Relaxed point defects in CdAsP (I212121)

Each is one defect in a periodic cell, named by the atoms that it adds and removes. Nearby atoms may have rearranged, and its site needn't be the most stable one. Unless it was free, the lattice is the bulk crystal's, which may come from another functional.

One interstitial Cd atom (As16Cd17P16, charge +1, atomic moments summing to 0.6 μB), relaxed in r2SCAN:
49
Lattice="0 -7.6237 -8.1724 0 7.6237 -8.1724 9.1906 -7.6237 0" pbc="T T T"
P 2.228 -1.972 -14.893
Cd 3.926 -3.854 -14.262
Cd 0.535 -0.122 -14.156
P 6.843 -5.742 -13.594
As 7.969 -7.204 -12.189
As 1.073 -4.282 -12.202
As 5.672 -4.282 -12.205
As 3.395 0.389 -12.186
P 4.503 -5.753 -10.819
P 9.117 -5.742 -10.799
Cd 2.863 -3.73 -10.252
Cd 7.47 -11.474 -10.166
Cd 6.178 -7.633 -10.154
Cd 6.221 -0.036 -10.164
Cd 7.408 -3.876 -10.147
Cd 1.62 0.019 -10.137
P 4.558 -9.616 -9.554
P 9.085 -9.488 -9.545
P 9.115 -2.004 -9.498
P 4.531 -1.923 -9.484
Cd 1.702 -5.929 -8.356
As 5.701 -11.059 -8.13
As 3.419 -8.17 -8.112
As 7.935 -8.053 -8.12
As 5.663 -3.408 -8.107
As 1.051 -3.245 -8.085
As 8.005 -0.484 -8.135
As 3.404 -0.415 -8.112
As 1.096 4.17 -8.105
P 6.817 -9.567 -6.74
P 2.266 -1.861 -6.686
P 6.841 -1.945 -6.729
Cd 8.492 -11.433 -6.052
Cd 5.15 -7.672 -6.062
Cd 8.49 -3.863 -6.086
Cd 3.907 -3.826 -6.056
Cd 0.528 0.018 -6.105
Cd 5.206 0 -6.124
P 2.227 -5.756 -5.385
P 6.813 -5.758 -5.434
P 2.22 1.888 -5.436
As 7.957 -7.245 -4.056
As 3.413 0.42 -4.089
As 1.072 -4.264 -4.016
As 5.687 -4.28 -4.031
P 9.125 -5.782 -2.652
P 4.552 -5.764 -2.637
Cd 1.601 -0.38 -2.348
Cd 2.867 -3.897 -1.963

One interstitial As atom (As17Cd16P16, charge +1), loosely relaxed in r2SCAN:
49
Lattice="0 -7.6237 -8.1724 0 7.6237 -8.1724 9.1906 -7.6237 0" pbc="T T T"
P 2.326 -1.888 -14.965
Cd 3.989 -3.798 -14.271
Cd 0.43 -0.461 -14.067
P 6.802 -5.738 -13.637
As 3.292 0.554 -12.474
As 1.142 -4.208 -12.332
As 8.02 -7.109 -12.225
As 5.722 -4.287 -12.223
P 0.013 1.968 -10.851
P 4.557 -5.761 -10.83
Cd 3.097 -3.629 -10.568
Cd 1.656 0.037 -10.262
Cd 6.296 0.081 -10.289
Cd 6.281 -7.635 -10.199
Cd 7.51 -3.763 -10.221
Cd 7.52 -11.534 -10.099
P 4.608 -9.528 -9.556
P 0.007 -1.961 -9.561
P 9.176 -1.854 -9.564
P 4.684 -1.822 -9.644
As 1.593 -3.252 -8.413
As 3.498 -0.336 -8.27
As 8.096 -8.089 -8.177
As 3.452 -8.021 -8.196
As 5.724 -3.348 -8.244
As 8.021 -0.394 -8.185
As 1.143 4.297 -8.182
As 5.731 -10.987 -8.146
As 0.911 -5.418 -7.351
P 6.883 -9.506 -6.775
P 6.851 -1.885 -6.827
P 2.389 -1.805 -6.826
Cd 5.22 -7.528 -6.201
Cd 8.54 -3.805 -6.209
Cd 0.64 0.053 -6.171
Cd 5.173 -0.007 -6.113
Cd 8.42 -11.413 -6.035
Cd 4.161 -3.518 -6.031
P 6.9 -5.681 -5.487
P 2.32 -5.26 -5.466
P 2.317 1.915 -5.498
As 8.072 -7.153 -4.123
As 5.794 -4.225 -4.055
As 3.417 0.427 -4.083
As 1.075 -4.019 -3.965
P 4.501 -5.715 -2.807
P 0.032 1.942 -2.744
Cd 2.926 -3.763 -2.02
Cd 1.659 0.058 -2.016

One interstitial As atom (As17Cd16P16, charge +3), loosely relaxed in r2SCAN:
49
Lattice="0 -7.6237 -8.1724 0 7.6237 -8.1724 9.1906 -7.6237 0" pbc="T T T"
P 2.278 -1.907 -14.956
Cd 3.961 -3.75 -14.258
Cd 0.573 -0.035 -14.335
P 6.883 -5.717 -13.66
As 3.458 0.504 -12.373
As 8.038 -7.208 -12.316
As 1.167 -4.372 -12.286
As 5.695 -4.31 -12.248
P 4.624 -5.838 -10.865
P 0.023 1.896 -10.941
Cd 6.321 -7.691 -10.262
Cd 2.912 -3.901 -10.323
Cd 7.552 -3.847 -10.287
Cd 1.705 -0.01 -10.315
Cd 6.198 -0.019 -10.237
Cd 7.571 -11.552 -10.085
P 4.6 -9.566 -9.581
P 4.605 -2.037 -9.634
P 0.044 -1.933 -9.618
P 9.119 -1.936 -9.54
As 5.742 -11.004 -8.153
As 3.429 -8.08 -8.206
As 8.074 -8.087 -8.234
As 0.905 -3.503 -8.16
As 5.808 -3.447 -8.209
As 3.403 -0.657 -8.221
As 7.938 -0.471 -8.154
As 1.11 4.248 -8.155
As 3.423 -4.359 -7.359
P 6.865 -9.486 -6.807
P 2.439 -2.257 -6.778
P 6.802 -1.974 -6.727
Cd 5.2 0.332 -6.534
Cd 0.477 0.262 -6.253
Cd 5.213 -7.545 -6.23
Cd 8.576 -3.8 -6.11
Cd 8.446 -11.304 -5.955
P 2.198 -5.667 -5.523
P 6.848 -5.669 -5.467
P 2.377 1.778 -5.512
Cd 4.547 -2.121 -4.818
As 7.961 -7.214 -4.108
As 1.143 -4.159 -4.102
As 3.411 0.319 -4.028
As 5.819 -4.267 -3.935
P 9.181 -5.805 -2.71
P 4.51 -5.724 -2.687
Cd 2.866 -3.828 -1.976
Cd 1.608 -0.046 -1.998

One interstitial As atom (As17Cd16P16, charge +5), relaxed in r2SCAN:
49
Lattice="0 -7.6237 -8.1724 0 7.6237 -8.1724 9.1906 -7.6237 0" pbc="T T T"
P 2.28 -1.931 -14.954
Cd 0.562 -0.063 -14.362
Cd 3.967 -3.773 -14.257
P 6.903 -5.738 -13.641
As 3.486 0.527 -12.462
As 8.051 -7.239 -12.322
As 1.162 -4.406 -12.281
As 5.692 -4.358 -12.212
P 0.06 1.878 -10.976
P 4.63 -5.861 -10.784
Cd 3.007 -3.779 -10.517
Cd 1.747 -0.008 -10.371
Cd 6.348 -7.744 -10.273
Cd 7.57 -3.865 -10.343
Cd 6.211 0.029 -10.249
Cd 7.575 -11.564 -10.105
P 0.169 -2.035 -9.656
P 4.603 -9.61 -9.591
P 4.584 -1.973 -9.618
P 9.074 -1.986 -9.471
As 8.162 -8.144 -8.302
As 5.748 -11.038 -8.162
As 3.416 -8.124 -8.233
As 5.774 -3.409 -8.249
As 3.386 -0.578 -8.211
As 7.884 -0.469 -8.125
As 1.104 4.209 -8.116
As 0.9 -3.409 -7.95
As 3.255 -4.281 -7.349
P 6.881 -9.485 -6.87
P 2.467 -2.124 -6.68
P 6.754 -2.008 -6.694
Cd 5.195 0.382 -6.543
Cd 5.252 -7.509 -6.313
Cd 0.494 0.276 -6.28
Cd 8.571 -3.806 -6.084
Cd 8.353 -11.243 -5.805
P 2.17 -5.651 -5.58
P 6.855 -5.663 -5.487
P 2.406 1.75 -5.473
Cd 4.546 -2.084 -4.747
As 7.958 -7.23 -4.14
As 1.162 -4.153 -4.113
As 5.818 -4.27 -3.95
As 3.403 0.32 -3.945
P 9.149 -5.837 -2.713
P 4.497 -5.735 -2.729
Cd 2.859 -3.872 -1.951
Cd 1.544 -0.08 -1.988

One interstitial As atom (As17Cd16P16, charge -1), loosely relaxed in r2SCAN:
49
Lattice="0 -7.6237 -8.1724 0 7.6237 -8.1724 9.1906 -7.6237 0" pbc="T T T"
P 2.265 -1.87 -14.943
Cd 3.985 -3.763 -14.302
Cd 0.633 0.083 -14.253
P 6.818 -5.732 -13.587
As 1.19 -4.227 -12.477
As 8.04 -7.141 -12.21
As 5.7 -4.275 -12.211
As 3.524 0.496 -12.139
P 4.516 -5.74 -10.829
P 9.188 -5.667 -10.812
Cd 3.071 -3.605 -10.575
Cd 6.274 -7.583 -10.196
Cd 7.523 -3.747 -10.218
Cd 1.684 0.078 -10.183
Cd 6.422 0.086 -10.222
Cd 7.659 -11.729 -9.799
P 9.167 -9.459 -9.674
P 4.712 -1.828 -9.631
P 0.013 5.781 -9.566
P 4.574 -9.446 -9.538
As 1.45 -3.231 -8.546
As 8.074 -8.042 -8.187
As 5.715 -3.379 -8.23
As 3.522 -0.398 -8.202
As 1.17 4.291 -8.206
As 5.691 -10.905 -8.149
As 3.416 -7.992 -8.137
As 8.023 -0.465 -8.122
As 0.192 -5.116 -7.873
P 2.364 -1.931 -6.87
P 6.876 -9.465 -6.77
P 6.844 -1.952 -6.786
Cd 8.545 -3.831 -6.253
Cd 0.706 -0.008 -6.227
Cd 5.167 -7.596 -6.09
Cd 4.027 -3.82 -6.078
Cd 5.205 -0.043 -6.04
Cd 8.454 -11.322 -5.912
P 6.849 -5.692 -5.552
P 2.397 1.869 -5.572
P 2.362 -5.713 -5.364
As 8.061 -7.216 -4.264
As 5.844 -4.184 -4.065
As 3.405 0.401 -4.061
As 1.183 -4.21 -4.026
P 0.01 1.929 -2.986
P 4.721 -5.644 -2.636
Cd 2.971 -3.741 -2.057
Cd 1.58 0.299 -1.83

One interstitial As atom (As17Cd16P16, charge -3), loosely relaxed in r2SCAN:
49
Lattice="0 -7.6237 -8.1724 0 7.6237 -8.1724 9.1906 -7.6237 0" pbc="T T T"
P 2.151 -1.925 -14.841
Cd 3.912 -3.777 -14.259
Cd 0.605 0.157 -14.336
P 6.944 -5.609 -13.658
As 8.11 -7.069 -12.268
As 5.74 -4.181 -12.263
As 3.362 0.412 -12.266
As 0.983 -4.122 -12.227
P 4.555 -5.675 -10.896
P 0.072 2.041 -10.924
Cd 7.404 -11.297 -10.292
Cd 6.175 -7.65 -10.269
Cd 6.314 -0.057 -10.255
Cd 2.871 -3.801 -10.24
Cd 7.522 -3.757 -10.226
Cd 1.612 0.091 -10.199
P 0.19 5.664 -9.721
P 9.136 -9.484 -9.565
P 4.575 -1.91 -9.615
P 4.523 -9.492 -9.329
As 8.225 -0.45 -8.402
As 7.984 -8.015 -8.174
As 1.144 -3.297 -8.188
As 5.75 -3.347 -8.2
As 3.464 -0.376 -8.233
As 1.162 4.203 -8.169
As 5.742 -10.999 -8.055
As 3.345 -8.063 -7.995
P 7.049 -1.824 -7.006
P 2.253 -1.799 -6.839
P 6.92 -9.508 -6.711
Cd 5.344 0.087 -6.256
Cd 8.463 -3.779 -6.155
Cd 0.628 0.16 -6.208
Cd 8.654 -11.376 -6.103
Cd 5.19 -7.632 -6.079
Cd 4.091 -3.31 -5.805
P 6.953 -5.844 -5.481
P 2.403 -5.619 -5.507
P 2.188 2.047 -5.407
As 5.554 -1.631 -4.208
As 8.145 -7.248 -4.065
As 1.302 -4.129 -4.099
As 3.427 0.47 -4.143
As 5.766 -4.476 -4.026
P 9.15 -5.676 -2.652
P 4.549 -5.87 -2.609
Cd 1.768 0.077 -2.083
Cd 3.038 -3.773 -2.007

One interstitial As atom (As17Cd16P16, charge +2, atomic moments summing to 0.5 μB), loosely relaxed in r2SCAN:
49
Lattice="0 -7.6237 -8.1724 0 7.6237 -8.1724 9.1906 -7.6237 0" pbc="T T T"
P 2.327 -1.903 -14.992
Cd 3.993 -3.805 -14.308
Cd 0.425 -0.527 -14.063
P 6.862 -5.711 -13.681
As 3.293 0.521 -12.478
As 8.028 -7.117 -12.26
As 5.73 -4.269 -12.266
As 1.149 -4.216 -12.309
P 4.596 -5.751 -10.866
P 0.019 1.96 -10.884
Cd 3.07 -3.671 -10.514
Cd 1.663 0.035 -10.259
Cd 6.271 0.043 -10.295
Cd 6.287 -7.63 -10.223
Cd 7.495 -3.779 -10.234
Cd 7.527 -11.542 -10.108
P 4.608 -9.518 -9.574
P -0.001 -1.953 -9.562
P 4.646 -1.851 -9.612
P 9.172 -1.883 -9.598
As 1.511 -3.235 -8.325
As 5.75 -10.965 -8.158
As 8.098 -8.054 -8.201
As 3.432 -8.019 -8.216
As 5.729 -3.366 -8.23
As 8.027 -0.412 -8.224
As 3.484 -0.349 -8.249
As 1.133 4.279 -8.199
As 0.84 -5.414 -7.246
P 6.868 -9.451 -6.803
P 6.873 -1.889 -6.837
P 2.377 -1.788 -6.772
Cd 5.203 -7.481 -6.241
Cd 8.545 -3.815 -6.196
Cd 0.621 0.093 -6.171
Cd 5.209 0.008 -6.137
Cd 4.183 -3.48 -6.019
Cd 8.403 -11.214 -5.847
P 6.897 -5.677 -5.479
P 2.375 -5.277 -5.475
P 2.32 1.925 -5.502
As 8.055 -7.163 -4.118
As 3.444 0.439 -4.11
As 5.786 -4.234 -4.046
As 1.108 -4.032 -3.971
P 4.491 -5.741 -2.811
P 0.034 1.918 -2.736
Cd 1.668 -0.001 -2.084
Cd 2.96 -3.811 -1.965

One interstitial As atom (As17Cd16P16, charge +4, atomic moments summing to 0.5 μB), relaxed in r2SCAN:
49
Lattice="0 -7.6237 -8.1724 0 7.6237 -8.1724 9.1906 -7.6237 0" pbc="T T T"
P 2.277 -1.916 -14.962
Cd 0.567 -0.051 -14.351
Cd 3.961 -3.757 -14.258
P 6.891 -5.722 -13.661
As 3.479 0.512 -12.412
As 8.045 -7.214 -12.324
As 1.163 -4.38 -12.268
As 5.691 -4.333 -12.237
P 0.049 1.892 -10.968
P 4.636 -5.855 -10.832
Cd 6.34 -7.722 -10.269
Cd 2.932 -3.916 -10.327
Cd 7.568 -3.842 -10.34
Cd 1.726 -0.008 -10.346
Cd 6.194 0.005 -10.235
Cd 7.564 -11.56 -10.09
P 0.085 -1.964 -9.656
P 4.602 -9.582 -9.581
P 4.581 -2.019 -9.623
P 9.098 -1.956 -9.497
As 8.12 -8.108 -8.262
As 5.742 -11.021 -8.156
As 3.427 -8.094 -8.217
As 5.805 -3.421 -8.229
As 3.391 -0.62 -8.217
As 0.916 -3.477 -8.115
As 7.906 -0.463 -8.141
As 1.107 4.223 -8.136
As 3.385 -4.318 -7.318
P 6.882 -9.491 -6.839
P 2.433 -2.203 -6.746
P 6.781 -1.98 -6.705
Cd 5.189 0.355 -6.527
Cd 5.239 -7.545 -6.26
Cd 0.477 0.286 -6.262
Cd 8.576 -3.797 -6.091
Cd 8.422 -11.289 -5.911
P 2.194 -5.66 -5.55
P 6.855 -5.667 -5.48
P 2.385 1.776 -5.488
Cd 4.531 -2.108 -4.802
As 7.952 -7.221 -4.119
As 1.161 -4.149 -4.114
As 3.402 0.321 -3.993
As 5.817 -4.266 -3.947
P 9.159 -5.819 -2.705
P 4.501 -5.722 -2.708
Cd 2.862 -3.838 -1.964
Cd 1.577 -0.058 -1.987

One interstitial P atom (As16Cd16P17, charge +1), loosely relaxed in r2SCAN:
49
Lattice="0 -7.6237 -8.1724 0 7.6237 -8.1724 9.1906 -7.6237 0" pbc="T T T"
P 2.367 -1.869 -14.966
Cd 0.786 0.14 -14.473
Cd 3.993 -3.761 -14.294
P 6.81 -5.598 -13.545
As 8.316 -8.996 -13.006
As 3.458 0.483 -12.286
As 1.157 -4.176 -12.233
As 5.677 -4.118 -12.136
P 7.599 -6.94 -12.035
P 9.118 -5.802 -10.894
P 4.497 -5.617 -10.775
Cd 1.656 -0.115 -10.364
Cd 6.252 0.054 -10.252
Cd 7.533 -11.386 -10.194
Cd 7.521 -3.758 -10.152
Cd 2.889 -3.73 -10.106
Cd 6.129 -7.474 -9.989
P 4.626 -9.558 -9.596
P 9.172 -1.828 -9.588
P 9.163 -9.497 -9.491
P 4.695 -1.884 -9.421
As 8.125 -0.171 -8.319
As 5.764 -10.983 -8.153
As 3.474 -8.068 -8.221
As 3.395 -0.379 -8.197
As 1.146 4.363 -8.184
As 8.038 -7.993 -8.122
As 1.13 -3.324 -8.097
As 5.909 -3.217 -7.906
P 6.868 -9.478 -6.76
P 2.282 -1.821 -6.751
P 6.914 -1.386 -6.767
Cd 8.704 -4.142 -6.301
Cd 5.199 -7.561 -6.174
Cd 5.042 0.33 -6.221
Cd 8.536 -11.339 -6.058
Cd 0.63 0.069 -6.079
Cd 3.976 -3.635 -6.002
P 6.841 -5.65 -5.45
P 2.327 -5.639 -5.474
P 2.319 1.973 -5.435
As 8.035 -7.108 -4.088
As 1.07 -4.279 -4.06
As 5.739 -4.171 -4.022
As 3.453 0.507 -4.029
P 4.575 -5.691 -2.682
P 0.006 1.97 -2.691
Cd 1.683 0.06 -2.055
Cd 2.882 -3.816 -2.028

One interstitial P atom (As16Cd16P17, charge +3), loosely relaxed in r2SCAN:
49
Lattice="0 -7.6237 -8.1724 0 7.6237 -8.1724 9.1906 -7.6237 0" pbc="T T T"
P 2.321 -1.852 -14.921
Cd 0.788 0.162 -14.432
Cd 4.001 -3.68 -14.252
P 6.876 -5.47 -13.789
P 8.057 -6.953 -12.703
As 3.484 0.492 -12.257
As 1.317 -4.236 -12.212
As 5.771 -4.161 -12.228
P 8.952 -5.907 -10.952
P 4.658 -5.683 -10.847
Cd 1.616 -0.1 -10.437
Cd 7.545 -11.388 -10.192
Cd 6.318 0.03 -10.241
Cd 7.502 -3.773 -10.149
Cd 3.014 -3.75 -10.128
Cd 6.201 -7.361 -9.752
P 4.585 -9.519 -9.581
P 0.021 -1.905 -9.548
P 4.721 -1.885 -9.481
P 9.174 -1.88 -9.51
As 3.383 -0.405 -8.283
As 5.759 -10.948 -8.173
As 3.484 -8.029 -8.15
As 8.126 -8.027 -8.131
As 1.195 -3.342 -8.142
As 8.105 -0.303 -8.142
As 1.175 4.306 -8.138
As 5.774 -3.292 -7.966
P 6.896 -9.464 -6.783
P 2.327 -1.824 -6.781
P 7.155 -1.883 -6.682
Cd 5.004 0.73 -6.615
Cd 8.657 -11.192 -6.066
Cd 5.256 -7.552 -6.1
Cd 8.758 -3.923 -6.083
Cd 3.949 -3.646 -5.96
Cd 0.67 0.02 -6.037
P 2.335 -5.621 -5.418
P 6.932 -5.649 -5.444
P 2.439 1.849 -5.435
As 6.354 -1.024 -4.579
As 8.094 -7.114 -4.063
As 1.028 -4.314 -4.002
As 5.758 -4.224 -4.021
As 3.558 0.388 -3.97
P 0.063 1.962 -2.673
P 4.599 -5.704 -2.63
Cd 2.882 -3.831 -1.998
Cd 1.653 0.112 -1.874

One interstitial P atom (As16Cd16P17, charge -1), loosely relaxed in r2SCAN:
49
Lattice="0 -7.6237 -8.1724 0 7.6237 -8.1724 9.1906 -7.6237 0" pbc="T T T"
P 2.353 -1.866 -15.016
Cd 0.745 0.19 -14.53
Cd 3.964 -3.782 -14.34
P 6.847 -5.716 -13.487
As 8.862 -8.711 -12.562
As 1.122 -4.221 -12.292
As 3.499 0.56 -12.276
As 5.655 -4.165 -12.212
P 7.777 -6.865 -11.886
P 4.467 -5.604 -10.793
P 9.164 -5.611 -10.748
Cd 1.497 -0.249 -10.652
Cd 7.568 -11.237 -10.299
Cd 2.771 -3.696 -10.194
Cd 7.487 -3.704 -10.206
Cd 6.224 0.092 -10.182
Cd 6.17 -7.424 -9.986
P 4.661 -9.507 -9.601
P 4.469 -1.802 -9.589
P 9.186 -1.83 -9.61
P 0.007 -1.911 -9.323
As 5.672 -3.282 -8.262
As 5.758 -10.983 -8.177
As 3.495 -8.039 -8.218
As 8.017 -0.366 -8.227
As 3.344 -0.328 -8.177
As 1.15 4.326 -8.212
As 8.021 -8.043 -8.017
As 1.147 -3.378 -7.976
P 6.848 -1.862 -6.863
P 6.815 -9.525 -6.695
P 2.34 -1.841 -6.689
Cd 8.552 -3.723 -6.181
Cd 5.179 0.035 -6.161
Cd 5.211 -7.544 -6.133
Cd 4.033 -3.734 -6.134
Cd 8.488 -11.409 -6.018
Cd 0.627 0.03 -6.044
P 6.911 -5.658 -5.484
P 2.331 -5.608 -5.478
P 2.305 1.926 -5.467
As 8.013 -7.129 -4.062
As 1.115 -4.207 -4.055
As 5.781 -4.166 -4.094
As 3.453 0.494 -4.043
P 9.17 -5.651 -2.69
P 4.612 -5.618 -2.693
Cd 2.917 -3.751 -2.047
Cd 1.671 0.082 -2.041

One interstitial P atom (As16Cd16P17, charge -3), loosely relaxed in r2SCAN:
49
Lattice="0 -7.6237 -8.1724 0 7.6237 -8.1724 9.1906 -7.6237 0" pbc="T T T"
P 2.211 -1.887 -14.872
Cd 0.678 0.148 -14.352
Cd 3.878 -3.824 -14.29
P 6.982 -5.641 -13.67
As 8.184 -7.073 -12.285
As 5.703 -4.268 -12.284
As 3.411 0.479 -12.252
As 0.939 -4.032 -12.181
P 4.524 -5.802 -10.947
P 0.064 2.017 -10.882
Cd 6.244 -7.748 -10.41
Cd 7.475 -3.762 -10.251
Cd 7.456 -11.429 -10.151
Cd 2.913 -3.855 -10.248
Cd 6.318 -0.043 -10.242
Cd 1.658 0.07 -10.194
P 0.122 5.708 -9.717
P 9.132 -9.478 -9.58
P 4.589 -1.918 -9.602
P 4.589 -9.501 -9.324
As 8.187 -0.464 -8.316
As 7.977 -8.029 -8.188
As 5.748 -3.352 -8.173
As 1.163 -3.266 -8.189
As 3.481 -0.38 -8.213
As 1.171 4.263 -8.207
As 5.754 -10.988 -8.012
As 3.404 -8.032 -8.033
P 7.088 -1.911 -6.932
P 2.224 -1.756 -6.817
P 6.929 -9.49 -6.679
Cd 5.422 0.034 -6.28
Cd 0.608 0.241 -6.258
Cd 8.567 -3.926 -6.236
Cd 8.661 -11.351 -6.106
Cd 5.203 -7.581 -6.099
Cd 4.068 -3.322 -5.825
P 2.405 -5.586 -5.496
P 2.04 2.188 -5.486
P 6.971 -5.837 -5.425
P 4.999 -1.426 -4.206
As 1.268 -4.139 -4.073
As 3.381 0.24 -4.137
As 8.168 -7.23 -4.022
As 5.842 -4.387 -4.034
P 4.614 -5.765 -2.638
P 0.005 1.96 -2.596
Cd 1.755 0.04 -2.083
Cd 3.044 -3.721 -2.023

One interstitial P atom (As16Cd16P17, charge +2, atomic moments summing to 0.5 μB), relaxed in r2SCAN:
49
Lattice="0 -7.6237 -8.1724 0 7.6237 -8.1724 9.1906 -7.6237 0" pbc="T T T"
P 2.325 -1.863 -14.94
Cd 0.809 0.177 -14.472
Cd 3.982 -3.725 -14.275
P 6.872 -5.481 -13.816
As 6.601 -8.742 -12.729
P 8.116 -6.914 -12.74
As 3.475 0.496 -12.266
As 5.764 -4.162 -12.246
As 1.208 -4.156 -12.149
P 8.986 -5.888 -10.976
P 4.633 -5.67 -10.878
Cd 1.636 -0.079 -10.397
Cd 7.524 -11.382 -10.162
Cd 7.501 -3.772 -10.178
Cd 6.306 0.018 -10.225
Cd 3.009 -3.756 -10.114
Cd 6.183 -7.392 -9.833
P 4.593 -9.513 -9.573
P 0.018 -1.884 -9.539
P 0.009 5.73 -9.536
P 4.702 -1.872 -9.448
As 5.754 -10.94 -8.152
As 3.464 -8.026 -8.176
As 3.409 -0.367 -8.227
As 8.117 -0.331 -8.163
As 1.201 4.284 -8.158
As 8.111 -7.995 -8.144
As 1.19 -3.315 -8.128
As 5.781 -3.295 -7.971
P 6.891 -9.435 -6.783
P 2.315 -1.803 -6.763
P 7.25 -1.942 -6.718
Cd 5.005 0.48 -6.328
Cd 8.634 -11.203 -6.082
Cd 5.23 -7.537 -6.131
Cd 8.766 -3.978 -6.119
Cd 0.655 0.062 -6.045
Cd 3.971 -3.612 -5.943
P 6.916 -5.664 -5.436
P 2.355 -5.608 -5.442
P 2.32 1.969 -5.393
As 8.076 -7.117 -4.044
As 1.057 -4.296 -4.025
As 5.765 -4.234 -4.006
As 3.436 0.468 -4.017
P 4.596 -5.715 -2.63
P 0.018 1.971 -2.635
Cd 2.905 -3.833 -2.005
Cd 1.657 0.083 -1.964

Cd in place of one As atom (As15Cd17P16, charge +1), relaxed in r2SCAN:
48
Lattice="0 -7.6237 -8.1724 0 7.6237 -8.1724 9.1906 -7.6237 0" pbc="T T T"
P 2.279 -1.924 -14.944
Cd 3.964 -3.818 -14.323
Cd 0.587 -0.021 -14.294
P 6.895 -5.695 -13.68
As 8.008 -7.178 -12.281
As 1.101 -4.291 -12.307
As 5.744 -4.228 -12.267
As 3.429 0.392 -12.281
P 9.169 -5.741 -10.855
P 4.591 -5.69 -10.844
Cd 3.043 -3.563 -10.675
Cd 7.471 -11.554 -10.191
Cd 6.231 -7.623 -10.24
Cd 7.517 -3.816 -10.2
Cd 1.676 -0.013 -10.234
Cd 6.261 -0.011 -10.19
P 8.998 -9.474 -9.938
P 4.608 -9.561 -9.555
P 0.012 5.702 -9.571
P 4.549 -1.891 -9.477
As 8.092 -8.054 -8.284
As 5.763 -11.027 -8.168
As 3.454 -8.088 -8.159
As 5.723 -3.405 -8.181
Cd 1.141 -2.923 -8.186
As 8.036 -0.46 -8.184
As 1.148 4.234 -8.174
As 3.392 -0.437 -8.068
P 6.94 -9.514 -6.874
P 6.877 -1.939 -6.794
P 2.474 -1.865 -6.422
Cd 5.228 -7.637 -6.155
Cd 8.53 -3.86 -6.195
Cd 4.021 -3.929 -6.15
Cd 0.616 -0.02 -6.112
Cd 5.251 -0.004 -6.112
Cd 8.445 -11.188 -5.672
P 2.279 -5.753 -5.495
P 6.91 -5.779 -5.464
P 2.309 1.88 -5.49
As 8.059 -7.23 -4.063
As 5.746 -4.31 -4.085
As 3.48 0.446 -4.07
As 1.2 -4.29 -4.039
P 4.578 -5.779 -2.708
P 0.022 1.87 -2.675
Cd 1.712 -0.024 -2.05
Cd 2.959 -3.86 -1.98

Cd in place of one As atom (As15Cd17P16, charge +3), loosely relaxed in r2SCAN:
48
Lattice="0 -7.6237 -8.1724 0 7.6237 -8.1724 9.1906 -7.6237 0" pbc="T T T"
P 2.339 -1.881 -15.03
Cd 3.95 -3.766 -14.255
Cd 0.646 -0.279 -14.064
P 6.924 -5.672 -13.682
As 3.404 0.409 -12.453
As 8.068 -7.133 -12.277
As 1.1 -4.153 -12.298
As 5.745 -4.202 -12.262
P 9.189 -5.664 -10.883
P 4.605 -5.668 -10.84
Cd 6.292 -7.802 -10.429
Cd 6.183 0.005 -10.351
Cd 2.828 -3.605 -10.324
Cd 7.521 -3.716 -10.238
Cd 1.925 0.525 -10.047
P 4.617 -9.54 -9.579
P 4.577 -1.869 -9.578
P 0.028 5.816 -9.631
As 8.526 -8.675 -8.481
P 0.912 -2.911 -8.378
As 8.019 -0.319 -8.289
As 3.47 -8.013 -8.239
As 5.798 -3.284 -8.202
As 1.131 4.323 -8.237
As 5.718 -10.983 -8.127
As 3.429 -0.476 -8.129
Cd 0.142 -5.404 -7.69
P 6.989 -9.449 -6.946
P 2.175 -1.974 -6.837
P 6.925 -1.783 -6.812
Cd 5.308 -7.483 -6.335
Cd 3.97 -3.77 -6.253
Cd 8.56 -3.744 -6.204
Cd 0.605 0.063 -6.189
Cd 5.202 0.06 -6.123
Cd 8.398 -10.985 -5.55
P 2.238 -5.645 -5.609
P 6.904 -5.638 -5.539
P 2.262 1.973 -5.49
As 5.692 -4.184 -4.182
As 8.02 -7.129 -4.15
As 1.195 -4.209 -4.093
As 3.454 0.528 -4.099
P 4.516 -5.723 -2.859
P 9.188 -5.672 -2.735
Cd 1.734 0.013 -2.132
Cd 2.948 -3.773 -2.044
Cd 7.223 -4.256 -1.922

Cd in place of one As atom (As15Cd17P16, charge -1), relaxed in r2SCAN:
48
Lattice="0 -7.6237 -8.1724 0 7.6237 -8.1724 9.1906 -7.6237 0" pbc="T T T"
P 2.258 -1.901 -14.915
Cd 3.945 -3.809 -14.283
Cd 0.591 0.08 -14.286
P 6.779 -5.769 -13.552
As 1.087 -4.288 -12.315
As 3.469 0.456 -12.26
As 8.006 -7.198 -12.187
As 5.71 -4.228 -12.201
P 0.005 1.927 -10.854
P 4.507 -5.662 -10.77
Cd 2.935 -3.478 -10.587
Cd 7.527 -3.801 -10.203
Cd 6.318 0.028 -10.229
Cd 1.718 0.076 -10.19
Cd 6.234 -7.543 -10.101
Cd 7.587 -11.554 -10
P 9.151 -9.444 -9.949
P 4.565 -9.521 -9.549
P 4.625 -1.848 -9.55
P 0.01 5.72 -9.544
As 5.694 -10.996 -8.157
As 8.123 -8.138 -8.249
As 5.725 -3.38 -8.193
Cd 0.973 -3.326 -8.153
As 3.504 -0.354 -8.162
As 8.042 -0.435 -8.159
As 1.165 4.247 -8.164
As 3.423 -8.059 -8.134
P 6.927 -9.581 -6.796
P 6.876 -1.925 -6.797
P 2.488 -1.864 -6.723
Cd 8.47 -11.791 -6.33
Cd 8.537 -3.854 -6.215
Cd 5.254 -7.686 -6.125
Cd 0.678 -0.133 -6.114
Cd 5.187 -0.06 -6.068
Cd 4.036 -3.766 -6.029
P 2.313 -5.695 -5.465
P 6.906 -5.748 -5.484
P 2.298 1.87 -5.47
As 8.071 -7.233 -4.124
As 5.827 -4.263 -4.051
As 1.105 -4.22 -4.114
As 3.453 0.455 -4.016
P 4.627 -5.719 -2.687
P 0.005 1.855 -2.706
Cd 2.903 -3.766 -2.137
Cd 1.691 0.003 -2.009
